Relaxed crystal structures

NaLiBa2F6 (R-3), relaxed in PBEsol:
{"group": "R-3", "cell": {"a": 5.904, "c": 13.792}, "sites": [["Ba", "6c", 0, 0, 0.2474], ["Li", "3a", 0, 0, 0], ["Na", "3b", 0, 0, 0.5], ["F", "18f", 0.22, 0.3154, 0.0814]]}

NaLiBa2F6 (Fm-3m), relaxed in PBEsol:
{"group": "Fm-3m", "cell": {"a": 8.122}, "sites": [["Ba", "8c", 0.25, 0.25, 0.25], ["Li", "4a", 0, 0, 0], ["Na", "4b", 0.5, 0.5, 0.5], ["F", "24e", 0.2394, 0, 0]]}

KLiCa2F6 (Pmc21), relaxed in r2SCAN:
{"group": "Pmc2_1", "cell": {"a": 8.801, "b": 6.111, "c": 6.219}, "sites": [["K", "2a", 0, 0.7358, 0.05], ["Li", "2b", 0.5, 1.0411, 0.7229], ["Ca", "4c", 0.2437, 0.2516, 0.0111], ["F", "2a", 0, 0.8394, 0.4837], ["F", "2b", 0.5, 0.8056, 0.5041], ["F", "4c", 0.1967, 0.4685, 0.2896], ["F", "4c", 0.2875, 0.0545, 0.7078]]}

KLiSr2F6 (Cmc21), relaxed in r2SCAN:
{"group": "Cmc2_1", "cell": {"a": 9.633, "b": 11.995, "c": 5.735}, "sites": [["Sr", "8b", 0.1899, 0.1137, 0.43], ["K", "4a", 0, 0.3925, 0.3893], ["Li", "4a", 0, 0.1878, 0.9728], ["F", "8b", 0.1555, 0.252, 0.1158], ["F", "8b", 0.3211, 0.0119, 0.1587], ["F", "4a", 0, 0.0469, 0.1401], ["F", "4a", 0, 0.2013, 0.6476]]}

NaLiBa2F6 (P4/mbm), relaxed in r2SCAN:
{"group": "P4/mbm", "cell": {"a": 5.804, "c": 8.266}, "sites": [["Na", "2a", 0, 0, 0], ["Li", "2b", 0, 0, 0.5], ["Ba", "4f", 0, 0.5, 0.2636], ["F", "4e", 0, 0, 0.2658], ["F", "4g", 0.1786, 0.6786, 0], ["F", "4h", 0.2573, 0.7573, 0.5]]}

NaLiBa2F6 (P4/mmm), relaxed in r2SCAN:
{"group": "P4/mmm", "cell": {"a": 4.116, "c": 8.085}, "sites": [["Na", "1a", 0, 0, 0], ["Li", "1b", 0, 0, 0.5], ["Ba", "2h", 0.5, 0.5, 0.2559], ["F", "2g", 0, 0, 0.2666], ["F", "2f", 0, 0.5, 0], ["F", "2e", 0, 0.5, 0.5]]}
